Relaxed surfaces of WTi15Sn4O40 (P1)

Miller indices refer to the conventional cell with roughly a = 9.3 Å, b = 5.5 Å, c = 12.8 Å, alpha = 101.8°, beta = 90.0°, gamma = 90.0°. A slab's termination, or an adsorbate's site, needn't be the most stable one. Unless it was free, the lattice is the bulk crystal's, which may come from another functional.

A (100) slab (80 O, 8 Sn, 30 Ti and 2 W atoms), relaxed in r2SCAN with the first 60 atoms held:
120
Lattice="5.5353 0 0 2.609 12.6155 0 0 0 32.9523" pbc="T T F"
O 1.695 0.741 12.04
O 3.254 3.266 12.051
O 4.799 5.806 12.15
O 6.454 8.256 12.11
O 2.628 10.89 12.07
Ti 0.131 0.132 12.996
W 1.647 2.492 13.028
Ti 3.175 4.922 13.021
Sn 6.525 10.097 13.016
Ti 4.772 7.444 13.099
O 1.583 4.29 13.939
O 4.878 9.28 13.932
O 6.6 11.935 13.922
O 5.528 1.773 13.966
O 3.289 6.798 13.955
O 2.75 1.8 14.387
O 4.404 4.286 14.432
O 6.051 6.807 14.44
O 3.843 11.839 14.386
O 2.184 9.319 14.487
Ti 3.751 10.102 15.246
Ti 6.03 5.182 15.346
Ti 5.471 12.555 15.3
Ti 4.426 2.66 15.377
Ti 2.17 7.587 15.466
O 4.306 0.801 16.233
O 5.933 3.34 16.212
O 2.042 5.819 16.232
O 5.338 10.882 16.17
O 3.665 8.363 16.266
O 1.55 0.723 16.686
O 3.237 3.351 16.711
O 6.435 8.267 16.731
O 2.613 10.913 16.718
O 4.817 5.837 16.775
Ti 0.007 0.014 17.534
Sn 1.631 2.536 17.64
Ti 3.339 5.084 17.736
Sn 6.516 10.077 17.661
Ti 4.849 7.561 17.778
O 5.553 1.708 18.579
O 1.716 4.34 18.569
O 3.328 6.778 18.596
O 4.858 9.3 18.575
O 6.61 11.91 18.571
O 4.42 4.218 19.047
O 2.842 1.724 19.093
O 6.086 6.896 19.077
O 2.174 9.31 19.144
O 3.835 11.841 19.051
Ti 5.352 12.52 19.902
Ti 4.362 2.366 19.962
Sn 6 5.068 20.005
Ti 3.684 10.119 20.034
Ti 2.095 7.637 20.158
O 5.323 10.864 20.834
O 4.393 0.782 20.897
O 6.008 3.21 20.948
O 3.67 8.371 20.933
O 2.104 5.854 20.951
O 1.317 0.842 7.296
O 3.007 3.579 7.325
O 6.06 8.414 7.337
O 2.397 10.995 7.351
O 4.658 5.917 7.473
Sn 1.654 2.524 8.315
Ti 2.802 12.466 8.304
Ti 3.396 5.006 8.412
Ti 4.947 7.447 8.428
Sn 6.506 10.03 8.379
O 6.476 11.96 9.142
O 5.454 1.796 9.162
O 1.555 4.374 9.163
O 4.75 9.393 9.239
O 3.19 6.849 9.255
O 3.809 11.864 9.743
O 2.803 1.735 9.795
O 4.365 4.218 9.784
O 6.046 6.887 9.788
O 2.132 9.321 9.869
Ti 4.376 2.353 10.586
Ti 5.433 12.503 10.606
Sn 6.006 5.038 10.707
Ti 3.724 10.034 10.718
Ti 2.154 7.579 10.765
O 4.399 0.737 11.534
O 5.337 10.861 11.511
O 6.01 3.167 11.633
O 2.114 5.811 11.64
O 3.685 8.34 11.611
O 1.693 0.764 21.373
O 3.246 3.281 21.383
O 2.632 10.941 21.421
O 4.789 5.809 21.499
O 6.42 8.286 21.458
W 1.617 2.505 22.335
Sn 6.527 10.148 22.342
Ti 0.14 0.149 22.35
Ti 3.184 4.92 22.359
Ti 4.85 7.46 22.397
O 3.214 6.852 23.246
O 4.817 9.369 23.225
O 5.487 1.864 23.311
O 1.517 4.351 23.251
O 6.535 11.988 23.262
O 2.645 1.92 23.741
O 4.219 4.39 23.849
O 5.889 6.928 23.811
O 3.702 12.004 23.801
O 2.037 9.426 23.904
Ti 6.05 5.064 24.637
Ti 2.227 7.552 24.613
Ti 3.836 10.024 24.601
Ti 5.452 12.536 24.619
Ti 4.449 2.559 24.684
O 5.105 11.012 25.547
O 3.936 1.057 25.612
O 5.693 3.521 25.608
O 1.754 6.026 25.577
O 3.505 8.476 25.558

A (100) slab (80 O, 8 Sn, 30 Ti and 2 W atoms), relaxed in r2SCAN with the first 60 atoms held:
120
Lattice="5.5353 0 0 2.609 12.6155 0 0 0 32.9212" pbc="T T F"
O 2.75 1.8 12.026
O 3.843 11.839 12.025
O 4.404 4.286 12.071
O 6.051 6.807 12.078
O 2.184 9.319 12.126
Ti 3.751 10.102 12.885
Ti 5.471 12.555 12.938
Ti 4.426 2.66 13.016
Ti 6.03 5.182 12.985
Ti 2.17 7.587 13.105
O 5.338 10.882 13.809
O 4.306 0.801 13.872
O 5.933 3.34 13.851
O 2.042 5.819 13.871
O 3.665 8.363 13.905
O 1.55 0.723 14.325
O 3.237 3.351 14.35
O 4.817 5.837 14.413
O 6.435 8.267 14.37
O 2.613 10.913 14.357
Ti 0.007 0.014 15.173
Sn 1.631 2.536 15.279
Sn 6.516 10.077 15.3
Ti 3.339 5.084 15.375
Ti 4.849 7.561 15.417
O 5.553 1.708 16.218
O 1.716 4.34 16.208
O 3.328 6.778 16.235
O 4.858 9.3 16.214
O 6.61 11.91 16.21
O 2.842 1.724 16.732
O 4.42 4.218 16.686
O 6.086 6.896 16.716
O 3.835 11.841 16.69
O 2.174 9.31 16.783
Ti 5.352 12.52 17.541
Ti 4.362 2.366 17.601
Sn 6 5.068 17.644
Ti 3.684 10.119 17.673
Ti 2.095 7.637 17.797
O 4.393 0.782 18.536
O 5.323 10.864 18.473
O 6.008 3.21 18.587
O 2.104 5.854 18.59
O 3.67 8.371 18.572
O 1.687 0.773 18.995
O 3.246 3.299 19.006
O 2.62 10.923 19.025
O 4.791 5.838 19.105
O 6.446 8.289 19.065
Ti 0.123 0.164 19.951
W 1.638 2.525 19.983
Ti 3.167 4.955 19.976
Sn 6.517 10.129 19.971
Ti 4.763 7.476 20.054
O 5.52 1.805 20.921
O 1.574 4.323 20.894
O 3.28 6.83 20.91
O 4.869 9.313 20.887
O 6.592 11.967 20.877
O 4.763 3.923 7.3
O 6.444 6.71 7.307
O 3.057 1.534 7.351
O 2.393 9.228 7.435
O 4.01 11.706 7.398
Ti 4.261 2.47 8.304
Sn 6.009 5.063 8.332
Ti 5.298 12.588 8.317
Ti 2.028 7.7 8.362
Ti 3.654 10.166 8.398
O 4.551 0.695 9.144
O 5.472 10.775 9.08
O 6.127 3.139 9.242
O 2.225 5.69 9.184
O 3.812 8.263 9.197
O 1.727 0.726 9.71
O 3.267 3.229 9.699
O 6.494 8.235 9.74
O 4.84 5.776 9.799
O 2.674 10.861 9.755
Ti 0.066 0.151 10.608
Ti 3.186 4.999 10.65
Ti 4.743 7.493 10.65
W 1.636 2.512 10.684
Sn 6.516 10.087 10.652
O 6.605 11.944 11.543
O 5.528 1.794 11.599
O 1.592 4.288 11.567
O 3.274 6.781 11.552
O 4.875 9.275 11.564
O 2.754 1.835 21.364
O 4.394 4.32 21.433
O 6.051 6.842 21.429
O 3.835 11.881 21.378
O 2.165 9.334 21.463
Ti 3.744 10.173 22.246
Ti 4.416 2.646 22.349
Ti 5.922 5.155 22.346
Ti 2.072 7.621 22.312
Ti 5.419 12.598 22.277
O 5.386 10.861 23.096
O 4.361 0.808 23.195
O 5.986 3.331 23.151
O 2.062 5.794 23.185
O 3.717 8.348 23.199
O 1.71 0.679 23.724
O 3.362 3.265 23.768
O 4.908 5.769 23.805
O 6.587 8.204 23.77
O 2.744 10.817 23.753
Ti 5.396 0.121 24.585
Sn 1.642 2.541 24.588
Ti 3.101 5.216 24.598
Ti 4.693 7.655 24.585
Sn 6.53 10.097 24.578
O 3.424 6.746 25.539
O 5.803 1.544 25.622
O 1.999 4.213 25.625
O 5.148 9.091 25.603
O 6.857 11.771 25.599

A (110) slab (120 O, 12 Sn, 45 Ti and 3 W atoms), relaxed in r2SCAN with the first 85 atoms held:
180
Lattice="10.8408 0 0 1.2965 12.8171 0 0 0 29.9592" pbc="T T F"
O 8.963 6.447 11.631
O 1.08 10.508 11.726
Ti 9.798 4.756 11.8
O 8.662 11.535 11.892
O 10.464 2.859 11.988
Sn 7.087 7.149 12.052
O 3.667 11.55 12.058
O 5.486 2.788 12.322
O 2.247 3.744 12.298
Sn 4.451 9.67 12.29
O 5.211 7.8 12.515
O 8.089 3.786 12.582
Ti 1.802 12.242 12.606
O 11.122 7.804 12.713
Sn 8.837 1.885 12.777
O 7.888 8.894 12.859
O 2.833 8.705 13.038
O 10.88 12.802 12.975
Ti 6.392 4.358 13.059
O 4.564 0.052 13.237
O 1.316 1.017 13.225
Ti 3.667 6.893 13.337
O 7.189 0.937 13.547
O 4.417 5.152 13.465
Ti 1.077 9.32 13.492
O 10.293 5.072 13.669
O 7.064 6.043 13.778
Ti 9.229 11.828 13.783
Ti 5.481 1.684 13.907
O 10.138 10.149 13.868
O 2.087 6.011 13.972
O 1.869 11.095 14.147
Ti 2.938 4.222 14.203
O 5.078 10.159 14.188
O 3.624 2.439 14.308
Ti 11.078 6.596 14.393
O 7.61 11.074 14.518
O 9.489 2.341 14.664
O 6.255 3.329 14.653
W 8.489 9.271 14.669
O 9.31 7.431 14.759
Ti 5.818 11.895 14.831
O 1.229 3.377 14.893
Sn 1.993 1.501 15.113
O 4.239 7.468 15.064
O 1.025 8.35 15.069
O 4.029 12.421 15.331
Ti 10.332 3.964 15.448
O 6.83 8.35 15.401
Ti 7.709 6.647 15.533
O 5.332 0.632 15.566
O 9.858 12.434 15.576
O 8.459 4.702 15.772
Ti 5.048 9.221 15.8
O 0.35 0.512 15.873
O 3.42 4.576 16.02
O 11.05 5.657 16.036
Ti 2.351 11.568 15.986
Ti 9.342 1.266 16.235
O 3.249 9.809 16.225
O 6.132 5.606 16.313
O 9.09 9.667 16.408
Ti 6.967 3.915 16.482
O 5.832 10.695 16.574
O 7.634 2.019 16.67
Sn 4.256 6.308 16.734
O 11.677 10.71 16.74
O 2.655 1.947 17.004
O 10.257 2.903 16.98
Sn 1.62 8.829 16.972
O 2.38 6.959 17.197
O 5.259 2.946 17.264
Ti 9.812 11.402 17.288
O 8.291 6.964 17.395
Sn 6.007 1.044 17.459
O 5.057 8.054 17.541
Ti 3.561 3.517 17.741
O 10.843 7.864 17.72
O 8.049 11.961 17.657
O 9.327 0.177 17.907
O 3.029 12.028 17.92
Ti 0.836 6.053 18.019
O 1.586 4.312 18.147
O 4.358 0.096 18.229
Ti 9.087 8.48 18.174
Sn 9.996 7.962 7.203
O 7.962 8.223 7.513
O 8.242 3.597 7.72
O 10.713 4.529 7.668
O 1.268 1.019 8.038
O 2.994 8.657 8.11
O 5.566 9.358 8.198
Sn 0.476 2.822 8.304
O 10.589 9.653 8.273
Ti 9.039 5.021 8.516
O 7.314 0.819 8.56
Ti 6.642 7.903 8.599
O 7.208 5.881 8.692
O 9.827 1.617 8.845
Ti 4.04 10.038 8.831
O 2.201 5.924 9.047
Ti 8.042 2.377 9.097
O 4.872 6.757 9.097
O 9.888 6.838 9.059
O 1.971 10.993 9.11
Ti 0.189 0.036 9.189
O 4.521 11.787 9.434
O 6.271 3.26 9.454
Ti 3.024 7.5 9.485
O 7.968 10.974 9.533
Ti 5.73 5.187 9.589
O 10.563 11.913 9.767
W 11.228 10.168 9.883
O 1.426 3.229 9.976
O 9.091 4.102 10.039
O 4.023 4.17 10.021
O 1.21 8.335 10.106
Ti 8.555 12.672 10.101
O 7.149 8.283 10.358
O 3.9 9.11 10.395
O 5.458 0.455 10.485
Sn 4.806 2.37 10.505
Ti 2.331 4.997 10.596
O 9.765 9.212 10.732
Ti 10.524 7.396 10.757
O 0.619 0.474 10.857
O 8.052 1.46 10.901
O 3.143 1.385 11.049
Ti 5.066 12.33 11.022
O 11.266 5.579 11.091
Ti 7.847 10.095 11.051
O 6.236 5.429 11.329
O 3.079 6.468 11.377
O 6.055 10.647 11.477
Ti 1.426 2.268 11.665
O 7.49 4.229 18.341
Ti 6.294 11.207 18.337
O 4.186 5.235 18.509
Ti 2.416 0.718 18.631
O 7.219 9.259 18.606
O 10.114 5.225 18.762
O 2.224 9.368 18.844
O 9.883 10.253 18.875
Ti 8.342 5.697 19.099
O 4.888 10.193 19.114
O 0.778 1.514 19.185
Ti 11.076 3.476 19.287
O 6.593 1.491 19.413
O 3.422 2.539 19.379
W 5.745 8.431 19.421
O 6.415 6.699 19.617
O 1.423 6.797 19.704
Sn 9.916 0.617 19.766
O 9.29 2.503 19.767
O 9.039 7.575 19.787
Ti 3.101 11.014 19.826
O 7.137 11.642 20.096
Ti 7.566 3.147 20.194
Ti 4.69 5.68 20.194
O 4.114 7.541 20.154
O 1.239 11.631 20.206
O 3.892 12.589 20.228
Ti 2.203 8.325 20.303
O 5.679 3.955 20.397
Ti 10.449 10.641 20.574
O 8.201 4.847 20.677
O 0.795 3.773 20.79
O 9.775 12.438 20.801
Ti 4.186 3.045 20.941
O 11.379 9.035 21.095
O 6.207 9.086 21.096
O 3.097 9.822 21.149
Ti 6.401 0.674 21.199
O 3.625 4.832 21.337
Ti 7.319 10.629 21.535
O 9.015 9.865 21.604
O 4.825 1.559 21.695
O 7.418 2.082 21.692
Sn 9.795 7.761 21.713
O 7.437 12.073 22.529

A (1-10) slab (120 O, 12 Sn, 45 Ti and 3 W atoms), relaxed in r2SCAN with the first 83 atoms held:
180
Lattice="10.8324 0 0 -1.3689 12.8096 0 0 0 29.877" pbc="T T F"
O 6.302 8.543 11.634
Ti 8.054 4.255 11.727
O 3.268 12.691 11.828
O 0.527 8.657 11.879
Sn -0.283 6.743 12.02
O 2.022 0.784 12.128
O 8.279 12.593 12.058
O 9.801 4.845 12.239
W 2.32 9.286 12.286
O 6.931 0.765 12.366
O 3.968 4.888 12.457
O 7.17 5.865 12.506
Ti 4.886 11.827 12.623
O 4.049 9.929 12.66
Sn 8.811 1.518 12.756
O 1.369 5.811 12.796
Ti 0.688 3.984 12.875
O 9.084 9.987 12.946
O 1.49 10.913 13.13
O -0.139 2.233 13.157
Ti 3.101 6.665 13.159
O 6.428 10.85 13.226
O 4.766 2.205 13.38
Ti 5.759 8.923 13.432
O 7.965 3.227 13.472
O 4.94 7.238 13.603
O 2.16 3.098 13.691
Ti 1.4 1.292 13.848
Ti 8.176 11.559 13.759
O 9.951 7.14 13.929
Ti 3.991 3.952 14.03
O 2.303 8.195 14.002
O 7.248 8.105 14.171
O -0.733 12.294 14.168
Ti 6.559 6.198 14.365
O 4.276 12.143 14.379
O 8.837 0.365 14.466
O 5.794 4.511 14.552
Sn 9.103 8.844 14.639
O 2.926 0.388 14.704
O 3.183 5.473 14.817
O -0.029 4.502 14.853
Ti 0.775 11.477 14.907
Sn 4.821 1.071 15.092
O 8.112 5.421 15.119
O 0.136 9.596 15.077
O 5.105 9.502 15.229
Ti 7.523 3.591 15.301
O 8.236 10.553 15.367
O 6.694 1.793 15.501
Ti 10.065 6.089 15.591
O 0.742 1.789 15.718
O 2.475 10.459 15.651
O 4 2.81 15.809
Ti 1.66 8.817 15.817
O 8.976 2.678 16.03
O 0.909 6.902 16
O 5.901 6.784 16.148
Ti 4.336 11.008 16.121
Ti 8.149 0.859 16.31
O 9.126 7.717 16.323
Ti 0.046 3.429 16.416
O 6.092 11.865 16.516
O 3.351 7.831 16.568
Sn 2.541 5.917 16.709
O 0.27 11.768 16.747
O 3.477 12.768 16.816
O 1.793 4.019 16.928
W 5.144 8.461 16.975
O 6.792 4.062 17.146
O 8.387 12.748 17.055
O 9.994 5.039 17.194
O 6.874 9.103 17.349
Ti 7.71 11.001 17.311
Sn 0.803 0.693 17.445
O 4.194 4.985 17.484
Ti 3.512 3.158 17.563
O 1.076 9.161 17.635
O 2.686 1.407 17.845
Ti 5.925 5.84 17.847
O 4.314 10.087 17.819
O 9.252 10.024 17.914
O 7.591 1.379 18.069
O 6.362 0.694 7.344
O 1.245 5.714 7.824
O 9.541 6.362 7.853
O 8.097 3.054 8.215
O 6.157 10.911 8.202
O 3.456 11.188 8.152
Sn 6.204 2.337 8.362
Ti 8.932 4.864 8.546
O 2.07 2.982 8.643
Ti 0.328 7.164 8.602
O 5.26 3.972 8.732
O 2.204 8.005 8.657
Ti 4.994 12.152 8.675
O 10.331 3.822 8.955
Ti 2.944 9.717 8.984
Ti 1.412 4.538 9.171
O 8.839 0.319 9.303
Ti 9.422 2.013 9.342
O 7.139 7.995 9.273
O -0.368 8.824 9.311
O 4.484 8.808 9.372
O 2.895 0.15 9.804
O 3.091 5.297 9.795
Ti 3.707 7.029 9.802
O 0.204 1.146 9.87
O 6.014 1.083 9.871
Sn 6.302 9.748 9.854
O 8.058 5.304 10.091
O 0.366 6.235 10.135
O 8.212 10.456 10.2
Sn 2.078 1.899 10.338
O 5.332 6.246 10.334
Ti 8.845 12.233 10.375
Ti 4.772 4.379 10.529
O 2.23 10.331 10.557
O 5.268 11.329 10.607
O 3.923 2.659 10.82
Ti 7.182 7.072 10.787
Ti 9.776 9.481 10.838
O -0.378 11.307 10.799
O 8.804 2.543 10.976
O 1.201 3.605 11.122
O 6.264 3.49 11.27
O 8.949 7.729 11.277
Ti 1.495 12.005 11.313
O 3.05 7.628 11.383
Ti 5.329 1.629 11.624
Ti 8.654 8.171 18.038
O -0.047 2.392 18.183
O 7.754 6.481 18.315
O 4.954 2.274 18.402
Ti 0.397 10.737 18.356
O 2.01 6.346 18.614
O 5.092 7.411 18.713
Ti 4.153 0.527 18.789
Ti 6.679 3.103 18.871
O -0.756 7.339 18.86
O 2.052 11.372 18.914
O 6.988 11.383 19.035
Ti 9.3 5.45 19.155
O -0.495 12.406 19.177
O 8.637 3.743 19.354
Sn 1.137 7.957 19.413
O 2.813 3.731 19.472
O 5.981 4.706 19.529
Ti 3.748 10.548 19.496
O 4.325 12.327 19.529
Sn 7.587 0.4 19.857
Ti 10.291 2.807 19.863
O 0.013 4.629 19.898
O 7.89 8.759 19.906
O 2.929 8.81 19.985
O 0.202 9.731 20.078
O 3.394 0.944 20.32
O 9.496 1.073 20.358
O 6.801 2.15 20.409
Ti 1.952 5.338 20.526
Ti 4.515 7.721 20.456
O 5.113 9.727 20.485
Ti 0.339 0.129 20.846
O 0.862 1.921 20.886
O 3.812 6.141 20.931
O 8.61 6.284 20.894
Ti 2.871 2.698 20.965
Ti 6.799 10.59 20.958
O 8.744 11.163 20.987
O 1.12 6.864 21.06
O 6.119 7.298 21.447
W 7.906 7.878 21.436
Ti -0.704 10.234 21.598
O 6.222 12.118 21.562
Sn 5.583 4.698 21.67
O 4.379 3.074 21.764
O 1.933 4.154 21.818
O -0.026 11.892 22.022
O 9.469 8.598 22.255
O 7.105 9.427 22.319

A (10-1) slab (80 O, 8 Sn, 30 Ti and 2 W atoms), relaxed in r2SCAN with the first 54 atoms held:
120
Lattice="5.5353 0 0 2.6173 15.6565 0 0 0 29.9631" pbc="T T F"
O 4.878 6.909 11.666
O 4.817 2.45 11.901
Ti 2.17 4.635 11.891
O 2.184 6.61 12.135
Ti 3.339 1.273 12.226
O 7.01 11.591 12.206
Ti 6.979 13.421 12.397
O 1.716 0.179 12.453
O 4.304 11.311 12.57
O 7.037 15.453 12.764
O 3.665 4.783 12.996
Ti 2.74 10.253 12.976
Ti 3.751 6.787 13.211
O 6.6 9.048 13.237
O 0.9 4.43 13.312
O 3.843 8.695 13.553
Ti 4.849 3.239 13.734
O 3.09 13.512 13.693
O 3.328 2.123 13.925
Sn 3.082 15.566 14.04
O 5.863 13.334 14.082
O 0.551 1.931 14.382
O 5.338 6.865 14.418
W 4.256 12.131 14.406
Ti 5.471 8.728 14.714
O 2.602 10.994 14.732
O 2.613 6.563 14.877
Sn 0.98 5.331 15.137
O 5.359 10.765 15.086
O 4.721 15.635 15.269
O 4.858 4.162 15.409
Ti 2.095 1.884 15.692
O 7.408 15.316 15.672
Ti 5.784 14.088 15.847
O 2.174 3.831 15.872
O 6.915 8.864 15.976
O 4.192 13.033 16.209
O 4.159 8.532 16.294
Ti 7.035 10.867 16.395
Ti 2.616 7.458 16.553
O 7.013 12.737 16.603
O 3.67 2.012 16.751
O 1.074 6.262 16.959
O 0.91 1.653 17.098
Ti 3.684 3.952 17.069
O 3.835 5.921 17.303
Ti 4.763 0.411 17.41
O 3.007 10.917 17.47
O 5.898 15.039 17.714
O 5.846 10.629 17.877
Ti 3.104 12.913 17.87
Sn 4.24 9.421 18.14
O 3.125 14.758 18.108
O 5.323 4.075 18.155
O 2.209 12.118 7.256
O 2.431 5.619 7.559
O 4.887 9.777 7.844
Sn 6.56 10.71 7.912
O 2.274 9.154 8.118
O 7.08 14.814 8.167
O 4.903 5.11 8.284
Ti 2.313 7.217 8.354
Ti 3.255 4.16 8.506
O 4.422 2.539 8.739
O 1.746 3.051 8.723
Ti 2.427 13.271 8.736
O 4.06 13.983 8.82
Ti 4.387 0.715 9.06
O 3.833 7.489 9.235
Ti 3.814 9.559 9.459
O 6.559 11.903 9.512
O 6.528 7.121 9.604
O 3.822 11.376 9.8
Ti 4.981 5.898 9.855
O 0.436 0.827 9.952
Ti 0.704 2.787 10.141
O 3.29 4.91 10.179
O 3.161 0.463 10.364
O 5.376 9.591 10.585
Sn 4.162 14.863 10.643
O 6.107 4.615 10.656
O 2.451 13.798 10.821
Ti 5.31 11.525 10.892
O 2.628 9.302 11.061
O 2.083 2.762 11.427
Sn 6.535 8.129 11.428
O 5.38 13.412 11.388
Ti 5.414 6.025 18.335
O 2.596 8.203 18.461
O 2.573 3.82 18.612
Sn 1.01 2.569 18.861
O 5.419 7.906 18.875
O 4.62 12.926 18.998
O 4.932 1.353 19.24
O 7.437 12.552 19.382
Ti 4.567 14.816 19.554
O 2.186 1.142 19.73
O 1.33 6.055 19.67
Ti 5.782 11.482 19.813
Ti 1.466 8.142 20.009
O 4.277 10.334 20.014
O 4.194 5.71 20.091
Ti 2.3 4.72 20.462
O 7.001 9.892 20.465
Ti 3.861 1.13 20.692
O 0.846 3.489 20.738
O 6.16 14.976 20.748
O 3.333 14.693 20.77
O 3.577 3.177 20.937
Ti 7.483 13.376 21.052
O 2.923 7.81 21.325
O 5.866 12.335 21.335
O 5.625 7.568 21.6
W 4.206 6.513 21.685
Sn 3.225 10.301 21.888
Ti 4.999 3.379 21.971
O 2.517 5.436 22.048
O 2.902 12.347 22.063
O 4.877 1.599 22.246
O 4.912 5.105 22.762
